Relaxed crystal structures

Ni3BeB2 (C2/m), relaxed in PBE:
{"group": "C2/m", "cell": {"a": 9.337, "b": 2.859, "c": 7.842, "beta": 101.45}, "sites": [["Be", "4i", 0.8582, 0, 0.4683], ["Ni", "4i", 0.6382, 0, 0.0016], ["Ni", "4i", 0.4969, 0, 0.3225], ["Ni", "4i", 0.2187, 0, 0.2734], ["B", "4i", 0.0148, 0, 0.1208], ["B", "4i", 0.8454, 0, 0.201]]}
